Relaxed structures: I4/mcm Ba3TiS5(001) on Pm-3m BaSnO3(100)

1 cell of Ba3TiS5(001) on 4 of BaSnO3(100), with [010] along [010]; the film is strained by −2.1% and −2.1% in the plane and +2.1% along its normal. The learned potential PET-MAD placed the film on the substrate, for up to three pairs of terminations. DFT then relaxed up to 6 Å on each side of the interface, with the rest of the substrate held and the rest of the film rigid, and the same atoms of each slab alone.

The interface (38 Ba, 60 O, 30 S, 20 Sn and 6 Ti atoms), relaxed in r2SCAN+rVV10:
154
Lattice="8.2465 0 0 0 8.2465 0 0 0 57.6" pbc="T T F"
O 2.059 2.06 7.259
O 6.182 2.06 7.259
O 2.059 6.183 7.259
O 6.182 6.183 7.259
Ba 0.001 4.122 7.383
Ba 4.125 4.122 7.383
Ba 0.001 8.245 7.383
Ba 4.125 8.245 7.383
O 0 2.06 9.32
Sn 2.061 2.059 9.298
O 4.123 2.06 9.32
Sn 6.184 2.059 9.298
O 2.062 4.122 9.32
O 6.185 4.122 9.32
O 0 6.183 9.32
Sn 2.061 6.183 9.298
O 4.123 6.183 9.32
Sn 6.184 6.183 9.298
O 2.062 8.245 9.32
O 6.185 8.245 9.32
O 2.061 2.062 11.369
O 6.184 2.062 11.369
Ba 4.121 4.12 11.398
Ba 8.244 4.12 11.398
O 2.061 6.185 11.369
O 6.184 6.185 11.369
Ba 4.121 8.244 11.398
Ba 8.244 8.244 11.398
O 2.062 0 13.432
O 6.185 0 13.432
O 0 2.062 13.432
Sn 2.062 2.062 13.432
O 4.123 2.062 13.432
Sn 6.185 2.062 13.432
O 2.062 4.123 13.432
O 6.185 4.123 13.432
O 0 6.185 13.432
Sn 2.062 6.185 13.432
O 4.123 6.185 13.432
Sn 6.185 6.185 13.432
Ba 0 0 15.494
Ba 4.123 0 15.494
O 2.062 2.062 15.494
O 6.185 2.062 15.494
Ba 0 4.123 15.494
Ba 4.123 4.123 15.494
O 2.062 6.185 15.494
O 6.185 6.185 15.494
O 2.062 0 17.556
O 6.185 0 17.556
O 0 2.062 17.556
Sn 2.062 2.062 17.556
O 4.123 2.062 17.556
Sn 6.185 2.062 17.556
O 2.062 4.123 17.556
O 6.185 4.123 17.556
O 0 6.185 17.556
Sn 2.062 6.185 17.556
O 4.123 6.185 17.556
Sn 6.185 6.185 17.556
Ba 0 0 19.617
Ba 4.123 0 19.617
O 2.062 2.062 19.617
O 6.185 2.062 19.617
Ba 0 4.123 19.617
Ba 4.123 4.123 19.617
O 2.062 6.185 19.617
O 6.185 6.185 19.617
O 2.063 0.002 21.636
Sn 2.061 2.054 21.671
O 4.121 2.077 21.678
Sn 6.181 2.055 21.666
O 8.244 2.068 21.676
O 2.054 4.124 21.705
O 6.19 4.127 21.724
Sn 2.065 6.195 21.663
O 4.132 6.171 21.665
Sn 6.184 6.189 21.698
O 8.242 6.183 21.713
O 6.182 8.239 21.654
O 6.17 1.932 23.71
O 2.063 1.954 23.739
Ba 8.242 4.129 23.739
Ba 4.121 4.161 23.735
O 2.139 6.288 23.7
O 6.135 6.287 23.822
Ba 4.152 8.221 23.776
Ba 8.217 8.239 23.764
O 6.146 4.066 25.481
O 2.08 4.12 25.631
O 0.064 6.248 25.579
Sn 6.144 2.107 25.721
Sn 2.046 6.156 25.715
Sn 2.06 2.102 25.75
O 4.059 6.296 25.847
O 4.08 1.945 25.934
O 0.008 2.04 25.884
Sn 6.246 6.073 25.923
O 6.199 0.129 26.091
O 2.002 0.027 26.178
Ba 4.099 7.877 28.048
Ba 8.124 0.349 28.097
S 6.486 5.947 28.256
S 0.364 2.977 30.061
S 1.802 7.511 30.13
S 5.799 0.743 30.253
S 4.221 4.779 30.297
Ti 7.205 2.009 31.477
Ti 2.971 6.1 31.497
Ba 7.043 6.092 31.703
Ba 3 2.038 31.829
S 0.097 0.722 32.946
S 5.995 3.264 32.937
S 1.688 4.905 32.926
S 4.218 7.307 32.967
Ba 5.8 0.671 35.072
S 3.003 1.987 35.074
Ba 0.209 3.307 35.072
Ba 4.321 4.783 35.072
S 7.125 6.111 35.072
Ba 1.682 7.437 35.073
S 0.126 0.745 37.234
S 5.875 3.229 37.233
S 1.762 4.865 37.232
S 4.25 7.358 37.237
Ba 3.003 1.987 38.618
Ti 7.126 1.99 38.614
Ti 3.003 6.111 38.613
Ba 7.126 6.111 38.61
S 5.888 0.738 39.994
S 0.12 3.239 39.993
S 4.248 4.867 39.993
S 1.758 7.355 39.995
Ba 0.198 0.66 42.155
S 3.002 1.988 42.156
Ba 5.805 3.314 42.156
Ba 1.677 4.794 42.154
S 7.126 6.11 42.157
Ba 4.332 7.431 42.155
S 5.905 0.703 44.305
S 0.097 3.179 44.273
S 4.261 4.953 44.33
S 1.766 7.344 44.28
Ba 3.015 2.02 45.418
Ba 7.134 6.054 45.464
Ti 7.136 1.945 45.734
Ti 2.99 6.162 45.76
S 1.651 4.794 46.925
S 5.788 3.192 46.982
S 0.113 0.599 47.108
S 4.035 7.582 47.202
Ba 6.031 0.827 49.123
Ba 1.499 6.818 49.162
S 7.179 6.787 50.328

The strained slab of I4/mcm Ba3TiS5(001) alone (18 Ba, 30 S and 6 Ti atoms), relaxed in r2SCAN+rVV10:
54
Lattice="8.2465 0 0 0 8.2465 0 0 0 38.4" pbc="T T F"
S 7.074 6.816 7.527
Ba 4.493 6.824 8.638
Ba 0.007 0.833 8.709
S 1.98 7.565 10.625
S 5.89 0.582 10.709
S 0.229 3.17 10.843
S 4.357 4.786 10.886
Ti 7.115 1.93 12.077
Ti 3.024 6.143 12.06
Ba 7.121 6.039 12.343
Ba 2.995 1.999 12.393
S 0.105 0.689 13.504
S 5.915 3.164 13.549
S 1.756 4.936 13.496
S 4.247 7.329 13.534
Ba 5.806 0.658 15.659
S 3.008 1.973 15.661
Ba 0.214 3.294 15.659
Ba 4.327 4.77 15.659
S 7.131 6.098 15.66
Ba 1.687 7.424 15.661
S 0.131 0.732 17.822
S 5.881 3.216 17.82
S 1.767 4.852 17.819
S 4.255 7.345 17.824
Ba 3.008 1.974 19.205
Ti 7.131 1.976 19.201
Ti 3.009 6.098 19.201
Ba 7.132 6.098 19.197
S 5.893 0.725 20.582
S 0.126 3.225 20.58
S 4.254 4.854 20.58
S 1.763 7.342 20.582
Ba 0.203 0.647 22.742
S 3.008 1.974 22.743
Ba 5.811 3.301 22.744
Ba 1.682 4.781 22.742
S 7.131 6.097 22.744
Ba 4.338 7.418 22.742
S 5.911 0.689 24.892
S 0.103 3.166 24.86
S 4.266 4.94 24.917
S 1.772 7.331 24.867
Ba 3.021 2.007 26.005
Ba 7.14 6.041 26.052
Ti 7.142 1.932 26.321
Ti 2.995 6.149 26.347
S 1.656 4.78 27.513
S 5.793 3.179 27.569
S 0.119 0.585 27.695
S 4.04 7.568 27.789
Ba 6.037 0.814 29.711
Ba 1.504 6.805 29.75
S 7.184 6.774 30.915

The interface (38 Ba, 60 O, 30 S, 20 Sn and 6 Ti atoms), relaxed in r2SCAN+rVV10:
154
Lattice="8.2465 0 0 0 8.2465 0 0 0 57.6" pbc="T T F"
Sn 2.06 2.06 7.238
O 4.122 2.059 7.22
Sn 6.183 2.06 7.238
O 8.245 2.059 7.22
O 2.064 4.122 7.22
O 6.187 4.122 7.22
Sn 2.06 6.184 7.238
O 4.122 6.182 7.22
Sn 6.183 6.184 7.238
O 8.245 6.182 7.22
O 2.064 8.245 7.22
O 6.187 8.245 7.22
Ba 4.122 4.12 9.211
Ba 8.245 4.12 9.211
Ba 4.122 8.243 9.211
Ba 8.245 8.243 9.211
O 2.062 2.061 9.264
O 6.185 2.061 9.264
O 2.062 6.184 9.264
O 6.185 6.184 9.264
O 0.001 2.061 11.32
Sn 2.062 2.06 11.326
O 4.124 2.061 11.32
Sn 6.186 2.06 11.326
O 2.064 4.122 11.321
O 6.187 4.122 11.321
O 0.001 6.184 11.32
Sn 2.062 6.183 11.326
O 4.124 6.184 11.32
Sn 6.186 6.183 11.326
O 2.064 8.245 11.321
O 6.187 8.245 11.321
Ba 0 0 13.381
Ba 4.123 0 13.381
O 2.062 2.062 13.381
O 6.185 2.062 13.381
Ba 0 4.123 13.381
Ba 4.123 4.123 13.381
O 2.062 6.185 13.381
O 6.185 6.185 13.381
O 2.062 0 15.443
O 6.185 0 15.443
O 0 2.062 15.443
Sn 2.062 2.062 15.443
O 4.123 2.062 15.443
Sn 6.185 2.062 15.443
O 2.062 4.123 15.443
O 6.185 4.123 15.443
O 0 6.185 15.443
Sn 2.062 6.185 15.443
O 4.123 6.185 15.443
Sn 6.185 6.185 15.443
Ba 0 0 17.504
Ba 4.123 0 17.504
O 2.062 2.062 17.504
O 6.185 2.062 17.504
Ba 0 4.123 17.504
Ba 4.123 4.123 17.504
O 2.062 6.185 17.504
O 6.185 6.185 17.504
O 2.062 0 19.566
O 6.185 0 19.566
O 0 2.062 19.566
Sn 2.062 2.062 19.566
O 4.123 2.062 19.566
Sn 6.185 2.062 19.566
O 2.062 4.123 19.566
O 6.185 4.123 19.566
O 0 6.185 19.566
Sn 2.062 6.185 19.566
O 4.123 6.185 19.566
Sn 6.185 6.185 19.566
O 6.191 2.026 21.621
O 2.055 2.106 21.606
Ba 4.128 4.145 21.605
Ba 8.241 4.143 21.597
O 2.057 6.147 21.634
O 6.191 6.215 21.648
Ba 4.141 8.224 21.597
Ba 8.231 8.224 21.605
Sn 2.067 2.035 23.631
O 8.243 2.026 23.641
O 4.128 2.06 23.623
O 6.173 4.13 23.615
O 2.076 8.235 23.57
Sn 6.18 2.079 23.676
O 2.079 4.137 23.726
O 0.001 6.211 23.749
Sn 2.066 6.212 23.723
O 4.127 6.184 23.728
Sn 6.184 6.163 23.773
O 6.181 8.233 23.768
Ba 4.148 0.094 25.602
O 2.102 1.945 25.634
Ba 0.085 4.019 25.562
Ba 4 4.005 25.643
Ba 8.221 0.135 25.651
O 6.151 2.126 25.708
O 2.107 6.351 25.79
O 6.161 6.07 25.86
S 0.984 3.974 28.43
Ba 6.445 4.957 28.361
Ba 2.071 6.636 28.382
S 7.748 7.044 30.096
S 4.069 5.424 30.225
S 2.394 0.92 30.288
S 6.28 2.569 30.346
Ti 0.933 8.074 31.548
Ba 0.928 3.81 31.638
Ti 5.073 3.921 31.607
Ba 5.063 8.09 31.906
S 2.086 6.718 32.94
S 8.019 1.066 33.035
S 3.785 2.749 33.033
S 6.367 5.12 33.002
Ba 2.268 1.119 35.154
Ba 6.38 2.595 35.154
S 0.938 3.922 35.155
Ba 3.741 5.249 35.156
Ba 7.859 6.729 35.154
S 5.062 8.045 35.156
S 7.935 1.041 37.315
S 3.821 2.676 37.314
S 6.309 5.17 37.319
S 2.185 6.803 37.317
Ba 0.939 3.922 38.693
Ti 5.062 3.923 38.696
Ti 0.939 8.048 38.696
Ba 5.062 8.045 38.7
S 2.18 1.05 40.075
S 6.308 2.679 40.075
S 3.817 5.166 40.077
S 7.947 6.796 40.077
Ba 7.864 1.125 42.239
Ba 3.736 2.606 42.237
S 0.939 3.921 42.239
Ba 6.391 5.242 42.237
Ba 2.257 6.718 42.237
S 5.062 8.046 42.238
S 2.157 0.991 44.355
S 6.32 2.765 44.412
S 3.825 5.156 44.362
S 7.965 6.761 44.387
Ba 0.947 3.866 45.547
Ba 5.075 8.078 45.5
Ti 5.049 3.974 45.842
Ti 0.949 8.003 45.817
S 3.71 2.605 47.008
S 7.847 1.003 47.064
S 2.173 6.656 47.19
S 6.094 5.393 47.284
Ba 3.558 4.63 49.245
Ba 8.091 6.885 49.206
S 0.991 4.598 50.41
